Relaxed structures from a DFT study of an adlayer of atomic Cl on Si-terminated C49-TiSi2(021) (axes a < c < b)

They can include metastable forms and reference structures, such as a clean host or a free molecule. Learned potentials proposed many of the starting structures, and made any amorphous part.

A slab (Cl10Si60Ti30), relaxed in rev-vdW-DF2 with the first 50 atoms held:
100
Lattice="11.7086 0 0 -1.6479 11.592 0 0 0 25" pbc="T T F"
Si 1.822 2.099 6
Si 10.859 4.418 6
Si 8.188 6.736 6
Si 5.517 9.055 6
Si 2.845 11.373 6
Si 8.806 2.053 6.371
Si 6.135 4.371 6.371
Si 3.464 6.689 6.371
Si 0.793 9.008 6.371
Si 9.83 11.326 6.371
Ti 7.108 0.096 7.026
Ti 4.437 2.414 7.026
Ti 1.766 4.732 7.026
Ti -0.906 7.051 7.026
Ti 8.132 9.369 7.026
Ti 11.299 2.226 7.299
Ti 8.627 4.544 7.299
Ti 5.956 6.863 7.299
Ti 3.285 9.181 7.299
Ti 0.614 11.499 7.299
Si 9.6 0.269 7.954
Si 6.929 2.587 7.954
Si 4.258 4.906 7.954
Si 1.586 7.224 7.954
Si -1.085 9.543 7.954
Si 4.876 0.222 8.325
Si 2.205 2.541 8.325
Si -0.466 4.859 8.325
Si 8.571 7.177 8.325
Si 5.9 9.496 8.325
Si 0.732 0.844 9.162
Si 9.77 3.162 9.162
Si 7.098 5.481 9.162
Si 4.427 7.799 9.162
Si 1.756 10.117 9.162
Si 7.717 0.797 9.533
Si 5.045 3.115 9.533
Si 2.374 5.434 9.533
Si -0.297 7.752 9.533
Si 8.74 10.07 9.533
Ti 3.347 1.158 10.188
Ti 0.676 3.477 10.188
Ti 9.713 5.795 10.188
Ti 7.042 8.114 10.188
Ti 4.371 10.432 10.188
Ti 10.209 0.97 10.46
Ti 7.538 3.289 10.46
Ti 4.866 5.607 10.46
Ti 2.195 7.926 10.46
Ti -0.476 10.244 10.46
Si 5.865 1.344 11.107
Si 3.173 3.678 11.114
Si 0.484 6 11.14
Si 9.544 8.296 11.138
Si 6.898 10.603 11.136
Si 1.079 1.251 11.455
Si 10.128 3.561 11.457
Si 7.456 5.895 11.461
Si 4.775 8.212 11.451
Si 2.111 10.521 11.455
Si 8.684 1.863 12.329
Si 5.988 4.202 12.308
Si 3.28 6.535 12.325
Si 0.684 8.879 12.432
Si 9.719 11.192 12.427
Si 3.97 1.874 12.729
Si 1.221 4.175 12.76
Si 10.226 6.438 12.841
Si 7.62 8.716 12.845
Si 4.988 11.089 12.751
Ti 11.218 2.134 13.247
Ti 8.53 4.383 13.227
Ti 5.81 6.746 13.244
Ti 0.597 11.485 13.242
Ti 3.216 9.098 13.251
Ti 6.516 2.04 13.623
Ti 10.14 8.98 13.622
Ti 3.793 4.39 13.651
Ti 1.039 6.654 13.695
Ti 7.461 11.281 13.679
Si 4.705 0.012 14.12
Si 2.008 2.33 14.109
Si 5.615 9.181 14.146
Si 10.939 4.494 14.168
Si 8.198 6.741 14.268
Si 6.289 4.505 14.614
Si 3.491 6.877 14.634
Si 8.984 2.094 14.764
Si 0.509 0.494 15.031
Si 1.435 9.879 15.027
Cl -0.1 8.162 15.483
Cl 9.116 10.318 15.485
Cl 5.578 1.069 15.791
Cl 2.954 3.314 15.794
Cl 0.13 5.145 15.976
Cl 6.095 10.128 15.981
Cl 8.497 7.079 16.32
Cl 9.064 2.495 16.841
Cl 0.773 0.918 17.065
Cl 1.868 10.131 17.065

A slab (Cl10Si60Ti30), relaxed in rev-vdW-DF2 with the first 50 atoms held:
100
Lattice="11.7086 0 0 -1.6479 11.592 0 0 0 25" pbc="T T F"
Si 1.822 2.099 6
Si 10.859 4.418 6
Si 8.188 6.736 6
Si 5.517 9.055 6
Si 2.845 11.373 6
Si 8.806 2.053 6.371
Si 6.135 4.371 6.371
Si 3.464 6.689 6.371
Si 0.793 9.008 6.371
Si 9.83 11.326 6.371
Ti 7.108 0.096 7.026
Ti 4.437 2.414 7.026
Ti 1.766 4.732 7.026
Ti -0.906 7.051 7.026
Ti 8.132 9.369 7.026
Ti 11.299 2.226 7.299
Ti 8.627 4.544 7.299
Ti 5.956 6.863 7.299
Ti 3.285 9.181 7.299
Ti 0.614 11.499 7.299
Si 9.6 0.269 7.954
Si 6.929 2.587 7.954
Si 4.258 4.906 7.954
Si 1.586 7.224 7.954
Si -1.085 9.543 7.954
Si 4.876 0.222 8.325
Si 2.205 2.541 8.325
Si -0.466 4.859 8.325
Si 8.571 7.177 8.325
Si 5.9 9.496 8.325
Si 0.732 0.844 9.162
Si 9.77 3.162 9.162
Si 7.098 5.481 9.162
Si 4.427 7.799 9.162
Si 1.756 10.117 9.162
Si 7.717 0.797 9.533
Si 5.045 3.115 9.533
Si 2.374 5.434 9.533
Si -0.297 7.752 9.533
Si 8.74 10.07 9.533
Ti 3.347 1.158 10.188
Ti 0.676 3.477 10.188
Ti 9.713 5.795 10.188
Ti 7.042 8.114 10.188
Ti 4.371 10.432 10.188
Ti 10.209 0.97 10.46
Ti 7.538 3.289 10.46
Ti 4.866 5.607 10.46
Ti 2.195 7.926 10.46
Ti -0.476 10.244 10.46
Si 5.854 1.353 11.11
Si 3.167 3.672 11.118
Si 0.496 5.987 11.146
Si 9.557 8.29 11.141
Si 6.888 10.613 11.114
Si 1.085 1.25 11.464
Si 10.126 3.56 11.473
Si 7.442 5.893 11.472
Si 4.782 8.211 11.46
Si 2.103 10.515 11.476
Si 8.672 1.875 12.322
Si 5.974 4.217 12.32
Si 3.284 6.524 12.323
Si 9.7 11.136 12.34
Si 0.688 8.878 12.47
Si 3.922 1.862 12.749
Si 4.995 11.119 12.748
Si 1.216 4.128 12.796
Si 10.252 6.416 12.822
Si 7.625 8.749 12.784
Ti 8.493 4.395 13.241
Ti 11.204 2.066 13.253
Ti 5.817 6.755 13.262
Ti 3.255 9.09 13.281
Ti 0.525 11.451 13.271
Ti 6.477 2.067 13.621
Ti 3.783 4.347 13.649
Ti 7.499 11.308 13.633
Ti 1.048 6.622 13.712
Ti 10.101 8.961 13.685
Si 4.695 0.009 14.115
Si 5.682 9.243 14.149
Si 1.951 2.254 14.167
Si 10.898 4.439 14.169
Si 8.225 6.795 14.167
Si 3.497 6.817 14.638
Si 8.901 2.117 14.769
Si 6.2 4.457 14.76
Si 9.967 11.355 14.787
Si 1.498 9.881 15.064
Cl 0.056 8.169 15.505
Cl 5.595 1.041 15.788
Cl 2.924 3.252 15.827
Cl 6.541 10.311 15.824
Cl 0.08 5.144 15.967
Cl 8.77 7.772 15.97
Cl 9.131 2.458 16.832
Cl 6.369 4.862 16.826
Cl 0.112 0.06 16.865
Cl 1.929 10.178 17.099

A slab (Cl12Si60Ti30), relaxed in rev-vdW-DF2 with the first 50 atoms held:
102
Lattice="11.7086 0 0 -1.6479 11.592 0 0 0 25" pbc="T T F"
Si 1.822 2.099 6
Si 10.859 4.418 6
Si 8.188 6.736 6
Si 5.517 9.055 6
Si 2.845 11.373 6
Si 8.806 2.053 6.371
Si 6.135 4.371 6.371
Si 3.464 6.689 6.371
Si 0.793 9.008 6.371
Si 9.83 11.326 6.371
Ti 7.108 0.096 7.026
Ti 4.437 2.414 7.026
Ti 1.766 4.732 7.026
Ti -0.906 7.051 7.026
Ti 8.132 9.369 7.026
Ti 11.299 2.226 7.299
Ti 8.627 4.544 7.299
Ti 5.956 6.863 7.299
Ti 3.285 9.181 7.299
Ti 0.614 11.499 7.299
Si 9.6 0.269 7.954
Si 6.929 2.587 7.954
Si 4.258 4.906 7.954
Si 1.586 7.224 7.954
Si -1.085 9.543 7.954
Si 4.876 0.222 8.325
Si 2.205 2.541 8.325
Si -0.466 4.859 8.325
Si 8.571 7.177 8.325
Si 5.9 9.496 8.325
Si 0.732 0.844 9.162
Si 9.77 3.162 9.162
Si 7.098 5.481 9.162
Si 4.427 7.799 9.162
Si 1.756 10.117 9.162
Si 7.717 0.797 9.533
Si 5.045 3.115 9.533
Si 2.374 5.434 9.533
Si -0.297 7.752 9.533
Si 8.74 10.07 9.533
Ti 3.347 1.158 10.188
Ti 0.676 3.477 10.188
Ti 9.713 5.795 10.188
Ti 7.042 8.114 10.188
Ti 4.371 10.432 10.188
Ti 10.209 0.97 10.46
Ti 7.538 3.289 10.46
Ti 4.866 5.607 10.46
Ti 2.195 7.926 10.46
Ti -0.476 10.244 10.46
Si 5.869 1.343 11.107
Si 3.175 3.681 11.107
Si 0.485 6.004 11.143
Si 9.543 8.298 11.144
Si 6.899 10.598 11.143
Si 1.081 1.252 11.459
Si 10.124 3.56 11.461
Si 7.448 5.884 11.474
Si 4.771 8.206 11.461
Si 2.111 10.52 11.458
Si 8.685 1.855 12.336
Si 5.99 4.203 12.314
Si 3.285 6.542 12.336
Si 0.676 8.881 12.438
Si 9.721 11.193 12.438
Si 3.973 1.88 12.724
Si 1.226 4.179 12.757
Si 10.213 6.439 12.85
Si 4.987 11.075 12.757
Si 7.609 8.698 12.85
Ti 11.22 2.138 13.249
Ti 8.516 4.37 13.235
Ti 5.799 6.727 13.235
Ti 3.208 9.091 13.249
Ti 0.601 11.484 13.239
Ti 6.499 2.063 13.611
Ti 3.8 4.406 13.611
Ti 1.072 6.647 13.693
Ti 10.132 8.976 13.65
Ti 7.453 11.27 13.694
Si 4.713 0.023 14.113
Si 2.03 2.352 14.113
Si 10.943 4.508 14.162
Si 5.594 9.149 14.161
Si 8.156 6.699 14.285
Si 8.969 2.099 14.776
Si 6.229 4.479 14.765
Si 3.487 6.856 14.776
Si 0.531 0.507 15.041
Si 1.451 9.871 15.043
Cl -0.074 8.183 15.499
Cl 9.136 10.352 15.499
Cl 5.562 1.097 15.781
Cl 2.974 3.343 15.781
Cl 0.175 5.17 15.947
Cl 6.118 10.175 15.945
Cl 8.576 7.183 16.276
Cl 9.142 2.377 16.856
Cl 6.32 4.584 16.857
Cl 3.738 7.066 16.856
Cl 0.805 0.95 17.065
Cl 1.852 10.205 17.066

A slab (Cl12Si60Ti30), relaxed in rev-vdW-DF2 with the first 50 atoms held:
102
Lattice="11.7086 0 0 -1.6479 11.592 0 0 0 25" pbc="T T F"
Si 1.822 2.099 6
Si 10.859 4.418 6
Si 8.188 6.736 6
Si 5.517 9.055 6
Si 2.845 11.373 6
Si 8.806 2.053 6.371
Si 6.135 4.371 6.371
Si 3.464 6.689 6.371
Si 0.793 9.008 6.371
Si 9.83 11.326 6.371
Ti 7.108 0.096 7.026
Ti 4.437 2.414 7.026
Ti 1.766 4.732 7.026
Ti -0.906 7.051 7.026
Ti 8.132 9.369 7.026
Ti 11.299 2.226 7.299
Ti 8.627 4.544 7.299
Ti 5.956 6.863 7.299
Ti 3.285 9.181 7.299
Ti 0.614 11.499 7.299
Si 9.6 0.269 7.954
Si 6.929 2.587 7.954
Si 4.258 4.906 7.954
Si 1.586 7.224 7.954
Si -1.085 9.543 7.954
Si 4.876 0.222 8.325
Si 2.205 2.541 8.325
Si -0.466 4.859 8.325
Si 8.571 7.177 8.325
Si 5.9 9.496 8.325
Si 0.732 0.844 9.162
Si 9.77 3.162 9.162
Si 7.098 5.481 9.162
Si 4.427 7.799 9.162
Si 1.756 10.117 9.162
Si 7.717 0.797 9.533
Si 5.045 3.115 9.533
Si 2.374 5.434 9.533
Si -0.297 7.752 9.533
Si 8.74 10.07 9.533
Ti 3.347 1.158 10.188
Ti 0.676 3.477 10.188
Ti 9.713 5.795 10.188
Ti 7.042 8.114 10.188
Ti 4.371 10.432 10.188
Ti 10.209 0.97 10.46
Ti 7.538 3.289 10.46
Ti 4.866 5.607 10.46
Ti 2.195 7.926 10.46
Ti -0.476 10.244 10.46
Si 5.877 1.347 11.13
Si 3.178 3.69 11.13
Si 0.496 5.993 11.122
Si 9.544 8.299 11.135
Si 6.887 10.608 11.122
Si 1.09 1.26 11.452
Si 10.136 3.604 11.475
Si 7.448 5.883 11.462
Si 4.813 8.224 11.475
Si 2.118 10.53 11.452
Si 8.726 1.934 12.445
Si 5.996 4.21 12.362
Si 3.358 6.593 12.445
Si 0.703 8.89 12.429
Si 9.726 11.22 12.429
Si 3.955 1.858 12.728
Si 1.243 4.18 12.749
Si 4.987 11.093 12.749
Si 10.243 6.451 12.782
Si 7.616 8.731 12.782
Ti 11.276 2.207 13.237
Ti 3.27 9.156 13.237
Ti 0.573 11.453 13.232
Ti 8.536 4.47 13.256
Ti 5.895 6.761 13.256
Ti 1.044 6.671 13.646
Ti 10.154 9.001 13.617
Ti 7.481 11.246 13.646
Ti 6.462 2.058 13.676
Ti 3.799 4.368 13.676
Si 2.009 2.305 14.102
Si 3.023 11.587 14.102
Si -0.586 4.735 14.289
Si 8.296 6.86 14.253
Si 5.793 9.359 14.289
Si 6.276 4.533 14.791
Si 0.39 0.476 14.997
Si 1.439 9.727 14.997
Si 9.599 2.882 15.059
Si 4.173 7.591 15.059
Cl 8.275 1.047 15.531
Cl 2.543 6.022 15.531
Cl -0.127 8.025 15.47
Cl 8.986 10.277 15.47
Cl 5.309 1.01 15.852
Cl 2.924 3.079 15.852
Cl 8.547 7.15 16.308
Cl 6.258 4.511 16.901
Cl 0.677 0.821 17.042
Cl 1.742 10.059 17.042
Cl 9.84 3.382 17.078
Cl 4.635 7.899 17.078

A slab (Cl12Si60Ti30), relaxed in rev-vdW-DF2 with the first 50 atoms held:
102
Lattice="11.7086 0 0 -1.6479 11.592 0 0 0 25" pbc="T T F"
Si 1.822 2.099 6
Si 10.859 4.418 6
Si 8.188 6.736 6
Si 5.517 9.055 6
Si 2.845 11.373 6
Si 8.806 2.053 6.371
Si 6.135 4.371 6.371
Si 3.464 6.689 6.371
Si 0.793 9.008 6.371
Si 9.83 11.326 6.371
Ti 7.108 0.096 7.026
Ti 4.437 2.414 7.026
Ti 1.766 4.732 7.026
Ti -0.906 7.051 7.026
Ti 8.132 9.369 7.026
Ti 11.299 2.226 7.299
Ti 8.627 4.544 7.299
Ti 5.956 6.863 7.299
Ti 3.285 9.181 7.299
Ti 0.614 11.499 7.299
Si 9.6 0.269 7.954
Si 6.929 2.587 7.954
Si 4.258 4.906 7.954
Si 1.586 7.224 7.954
Si -1.085 9.543 7.954
Si 4.876 0.222 8.325
Si 2.205 2.541 8.325
Si -0.466 4.859 8.325
Si 8.571 7.177 8.325
Si 5.9 9.496 8.325
Si 0.732 0.844 9.162
Si 9.77 3.162 9.162
Si 7.098 5.481 9.162
Si 4.427 7.799 9.162
Si 1.756 10.117 9.162
Si 7.717 0.797 9.533
Si 5.045 3.115 9.533
Si 2.374 5.434 9.533
Si -0.297 7.752 9.533
Si 8.74 10.07 9.533
Ti 3.347 1.158 10.188
Ti 0.676 3.477 10.188
Ti 9.713 5.795 10.188
Ti 7.042 8.114 10.188
Ti 4.371 10.432 10.188
Ti 10.209 0.97 10.46
Ti 7.538 3.289 10.46
Ti 4.866 5.607 10.46
Ti 2.195 7.926 10.46
Ti -0.476 10.244 10.46
Si 5.881 1.338 11.136
Si 3.193 3.674 11.101
Si 0.495 6.006 11.129
Si 9.525 8.302 11.123
Si 6.884 10.608 11.133
Si 1.094 1.258 11.446
Si 10.112 3.579 11.468
Si 7.48 5.922 11.481
Si 4.785 8.197 11.471
Si 2.106 10.513 11.464
Si 6.023 4.21 12.327
Si 3.313 6.536 12.334
Si 9.736 11.194 12.413
Si 8.712 1.935 12.451
Si 0.655 8.897 12.451
Si 3.966 1.855 12.725
Si 1.283 4.187 12.72
Si 10.236 6.48 12.764
Si 7.561 8.728 12.806
Si 4.989 11.046 12.817
Ti 11.289 2.18 13.23
Ti 0.573 11.484 13.234
Ti 8.522 4.497 13.286
Ti 5.863 6.714 13.256
Ti 3.204 9.067 13.253
Ti 3.822 4.399 13.604
Ti 10.049 8.961 13.636
Ti 7.51 11.278 13.618
Ti 6.445 2.035 13.684
Ti 1.107 6.668 13.668
Si 2.042 2.356 14.124
Si 11.028 4.617 14.095
Si 3.005 11.555 14.108
Si 8.379 6.963 14.295
Si 5.589 9.104 14.262
Si 6.251 4.44 14.769
Si 3.532 6.846 14.772
Si 0.441 0.491 15.012
Si 9.557 2.755 15.016
Si 1.386 9.82 15.029
Cl 8.175 0.992 15.492
Cl -0.195 8.245 15.512
Cl 8.961 10.334 15.476
Cl 5.204 1.083 15.84
Cl 2.937 3.395 15.783
Cl 0.345 5.322 15.827
Cl 5.897 9.464 16.3
Cl 6.394 4.669 16.857
Cl 3.585 6.889 16.873
Cl 0.755 0.868 17.043
Cl 9.759 3.219 17.047
Cl 1.829 10.1 17.056

A slab (Cl15Si60Ti30), relaxed in rev-vdW-DF2 with the first 50 atoms held:
105
Lattice="11.7086 0 0 -1.6479 11.592 0 0 0 25" pbc="T T F"
Si 1.822 2.099 6
Si 10.859 4.418 6
Si 8.188 6.736 6
Si 5.517 9.055 6
Si 2.845 11.373 6
Si 8.806 2.053 6.371
Si 6.135 4.371 6.371
Si 3.464 6.689 6.371
Si 0.793 9.008 6.371
Si 9.83 11.326 6.371
Ti 7.108 0.096 7.026
Ti 4.437 2.414 7.026
Ti 1.766 4.732 7.026
Ti -0.906 7.051 7.026
Ti 8.132 9.369 7.026
Ti 11.299 2.226 7.299
Ti 8.627 4.544 7.299
Ti 5.956 6.863 7.299
Ti 3.285 9.181 7.299
Ti 0.614 11.499 7.299
Si 9.6 0.269 7.954
Si 6.929 2.587 7.954
Si 4.258 4.906 7.954
Si 1.586 7.224 7.954
Si -1.085 9.543 7.954
Si 4.876 0.222 8.325
Si 2.205 2.541 8.325
Si -0.466 4.859 8.325
Si 8.571 7.177 8.325
Si 5.9 9.496 8.325
Si 0.732 0.844 9.162
Si 9.77 3.162 9.162
Si 7.098 5.481 9.162
Si 4.427 7.799 9.162
Si 1.756 10.117 9.162
Si 7.717 0.797 9.533
Si 5.045 3.115 9.533
Si 2.374 5.434 9.533
Si -0.297 7.752 9.533
Si 8.74 10.07 9.533
Ti 3.347 1.158 10.188
Ti 0.676 3.477 10.188
Ti 9.713 5.795 10.188
Ti 7.042 8.114 10.188
Ti 4.371 10.432 10.188
Ti 10.209 0.97 10.46
Ti 7.538 3.289 10.46
Ti 4.866 5.607 10.46
Ti 2.195 7.926 10.46
Ti -0.476 10.244 10.46
Si 5.874 1.35 11.138
Si 3.202 3.667 11.115
Si 0.503 5.992 11.117
Si 9.532 8.313 11.12
Si 6.874 10.617 11.119
Si 1.088 1.268 11.44
Si 10.11 3.554 11.449
Si 4.779 8.208 11.437
Si 2.125 10.505 11.444
Si 7.427 5.877 11.457
Si 3.335 6.508 12.335
Si 0.692 8.88 12.421
Si 9.719 11.229 12.389
Si 8.701 1.95 12.48
Si 6.036 4.259 12.486
Si 3.947 1.852 12.736
Si 1.297 4.149 12.704
Si 10.273 6.507 12.771
Si 7.588 8.799 12.799
Si 5 11.053 12.788
Ti 8.59 4.507 13.22
Ti 3.24 9.038 13.226
Ti 0.577 11.443 13.192
Ti 11.255 2.174 13.292
Ti 5.843 6.821 13.259
Ti 1.102 6.655 13.636
Ti 10.124 9.041 13.587
Ti 7.492 11.296 13.587
Ti 6.422 1.984 13.717
Ti 3.743 4.361 13.664
Si -0.625 4.594 14.035
Si 2.992 11.501 14.033
Si 1.983 2.272 14.11
Si 8.293 6.932 14.171
Si 5.626 9.188 14.283
Si 3.442 6.831 14.808
Si 0.518 0.329 14.979
Si 1.481 9.768 14.982
Si 10.055 2.38 15.439
Si 5.87 5.848 15.449
Cl 8.93 10.326 15.436
Cl 5.543 3.652 15.535
Cl -0.101 8.257 15.455
Cl 8.226 1.004 15.56
Cl 8.594 4.104 15.673
Cl 5.253 0.773 15.868
Cl 2.589 3.282 15.872
Cl 0.171 5.331 15.859
Cl 8.797 7.275 16.188
Cl 5.776 9.491 16.355
Cl 3.102 6.872 16.912
Cl 1.08 0.419 16.991
Cl 1.959 9.962 17.018
Cl 10.439 2.439 17.487
Cl 6.142 5.998 17.484

A slab (Cl15Si60Ti30), relaxed in rev-vdW-DF2 with the first 50 atoms held:
105
Lattice="11.7086 0 0 -1.6479 11.592 0 0 0 25" pbc="T T F"
Si 1.822 2.099 6
Si 10.859 4.418 6
Si 8.188 6.736 6
Si 5.517 9.055 6
Si 2.845 11.373 6
Si 8.806 2.053 6.371
Si 6.135 4.371 6.371
Si 3.464 6.689 6.371
Si 0.793 9.008 6.371
Si 9.83 11.326 6.371
Ti 7.108 0.096 7.026
Ti 4.437 2.414 7.026
Ti 1.766 4.732 7.026
Ti -0.906 7.051 7.026
Ti 8.132 9.369 7.026
Ti 11.299 2.226 7.299
Ti 8.627 4.544 7.299
Ti 5.956 6.863 7.299
Ti 3.285 9.181 7.299
Ti 0.614 11.499 7.299
Si 9.6 0.269 7.954
Si 6.929 2.587 7.954
Si 4.258 4.906 7.954
Si 1.586 7.224 7.954
Si -1.085 9.543 7.954
Si 4.876 0.222 8.325
Si 2.205 2.541 8.325
Si -0.466 4.859 8.325
Si 8.571 7.177 8.325
Si 5.9 9.496 8.325
Si 0.732 0.844 9.162
Si 9.77 3.162 9.162
Si 7.098 5.481 9.162
Si 4.427 7.799 9.162
Si 1.756 10.117 9.162
Si 7.717 0.797 9.533
Si 5.045 3.115 9.533
Si 2.374 5.434 9.533
Si -0.297 7.752 9.533
Si 8.74 10.07 9.533
Ti 3.347 1.158 10.188
Ti 0.676 3.477 10.188
Ti 9.713 5.795 10.188
Ti 7.042 8.114 10.188
Ti 4.371 10.432 10.188
Ti 10.209 0.97 10.46
Ti 7.538 3.289 10.46
Ti 4.866 5.607 10.46
Ti 2.195 7.926 10.46
Ti -0.476 10.244 10.46
Si 5.854 1.349 11.138
Si 3.184 3.67 11.136
Si 0.506 5.981 11.116
Si 9.545 8.302 11.107
Si 6.877 10.618 11.112
Si 10.128 3.587 11.446
Si 1.085 1.266 11.461
Si 7.486 5.922 11.451
Si 4.787 8.225 11.461
Si 2.129 10.52 11.462
Si 8.721 1.949 12.4
Si 6.062 4.282 12.422
Si 3.375 6.593 12.418
Si 0.71 8.922 12.442
Si 9.758 11.227 12.424
Si 10.303 6.465 12.725
Si 7.619 8.794 12.727
Si 3.941 1.846 12.835
Si 1.254 4.162 12.784
Si 4.983 11.092 12.782
Ti 8.602 4.524 13.239
Ti 5.948 6.824 13.223
Ti 0.593 11.466 13.225
Ti 11.219 2.2 13.297
Ti 3.245 9.111 13.343
Ti 7.502 11.3 13.546
Ti 6.484 2.062 13.597
Ti 3.803 4.385 13.611
Ti 1.095 6.69 13.553
Ti 10.115 8.963 13.605
Si 1.938 2.307 14.22
Si 8.492 7.093 14.237
Si 3.084 11.552 14.218
Si 11.03 4.661 14.265
Si 5.734 9.255 14.276
Si 6.931 5.301 15.04
Si 4.216 7.199 15.041
Si 9.163 2.927 15.096
Cl 7.914 0.97 15.346
Si 11.228 1.054 15.363
Cl 2.514 5.653 15.351
Cl -0.113 7.925 15.425
Si 1.9 9.215 15.425
Cl 8.966 10.307 15.416
Cl 5.437 3.556 15.509
Cl 0.375 10.945 15.599
Cl 2.425 2.627 16.239
Cl 4.987 0.433 16.26
Cl -0.327 4.933 16.328
Cl 6.04 9.632 16.325
Cl 7.417 5.859 16.999
Cl 4.494 7.032 17.118
Cl 8.961 3.112 17.181
Cl 11.424 1.036 17.409
Cl 2.079 9.073 17.488

A slab (Cl15Si60Ti30), relaxed in rev-vdW-DF2 with the first 50 atoms held:
105
Lattice="11.7086 0 0 -1.6479 11.592 0 0 0 25" pbc="T T F"
Si 1.822 2.099 6
Si 10.859 4.418 6
Si 8.188 6.736 6
Si 5.517 9.055 6
Si 2.845 11.373 6
Si 8.806 2.053 6.371
Si 6.135 4.371 6.371
Si 3.464 6.689 6.371
Si 0.793 9.008 6.371
Si 9.83 11.326 6.371
Ti 7.108 0.096 7.026
Ti 4.437 2.414 7.026
Ti 1.766 4.732 7.026
Ti -0.906 7.051 7.026
Ti 8.132 9.369 7.026
Ti 11.299 2.226 7.299
Ti 8.627 4.544 7.299
Ti 5.956 6.863 7.299
Ti 3.285 9.181 7.299
Ti 0.614 11.499 7.299
Si 9.6 0.269 7.954
Si 6.929 2.587 7.954
Si 4.258 4.906 7.954
Si 1.586 7.224 7.954
Si -1.085 9.543 7.954
Si 4.876 0.222 8.325
Si 2.205 2.541 8.325
Si -0.466 4.859 8.325
Si 8.571 7.177 8.325
Si 5.9 9.496 8.325
Si 0.732 0.844 9.162
Si 9.77 3.162 9.162
Si 7.098 5.481 9.162
Si 4.427 7.799 9.162
Si 1.756 10.117 9.162
Si 7.717 0.797 9.533
Si 5.045 3.115 9.533
Si 2.374 5.434 9.533
Si -0.297 7.752 9.533
Si 8.74 10.07 9.533
Ti 3.347 1.158 10.188
Ti 0.676 3.477 10.188
Ti 9.713 5.795 10.188
Ti 7.042 8.114 10.188
Ti 4.371 10.432 10.188
Ti 10.209 0.97 10.46
Ti 7.538 3.289 10.46
Ti 4.866 5.607 10.46
Ti 2.195 7.926 10.46
Ti -0.476 10.244 10.46
Si 5.836 1.344 11.133
Si 3.18 3.649 11.134
Si 0.505 5.984 11.134
Si 9.554 8.311 11.143
Si 6.877 10.616 11.134
Si 1.105 1.259 11.444
Si 2.115 10.545 11.444
Si 10.122 3.603 11.457
Si 7.469 5.909 11.464
Si 4.814 8.21 11.457
Si 5.994 4.21 12.323
Si 0.717 8.901 12.386
Si 9.736 11.236 12.386
Si 8.732 2.002 12.479
Si 3.424 6.609 12.48
Si 1.309 4.151 12.735
Si 4.949 11.154 12.734
Si 10.302 6.502 12.76
Si 7.659 8.797 12.76
Si 3.904 1.8 12.878
Ti 11.257 2.175 13.173
Ti 3.242 9.133 13.174
Ti 0.543 11.418 13.249
Ti 8.598 4.535 13.306
Ti 5.95 6.833 13.309
Ti 6.459 2.024 13.597
Ti 3.766 4.361 13.597
Ti 1.088 6.702 13.627
Ti 7.505 11.295 13.627
Ti 10.178 9.028 13.706
Si -0.64 4.581 14.175
Si 5.651 9.288 14.173
Si 1.881 2.282 14.278
Si 8.398 6.978 14.28
Si 3.019 11.457 14.278
Si 6.479 4.768 14.618
Cl -0.071 10.713 15.308
Cl 7.845 0.89 15.449
Si 10.17 1.823 15.441
Cl 2.447 5.573 15.448
Cl -0.24 7.7 15.389
Si 3.051 7.998 15.44
Cl 8.68 10.119 15.389
Cl 5.189 3.28 15.567
Si 9.023 3.853 15.773
Si 5.227 7.164 15.78
Cl 4.778 0.155 16.354
Cl 2.155 2.432 16.354
Cl 8.491 7.079 16.393
Cl 11.027 4.716 16.542
Cl 5.798 9.261 16.548
Cl 10.698 1.143 17.332
Cl 2.301 8.434 17.329
Cl 7.987 3.849 17.586
Cl 5.362 6.131 17.59
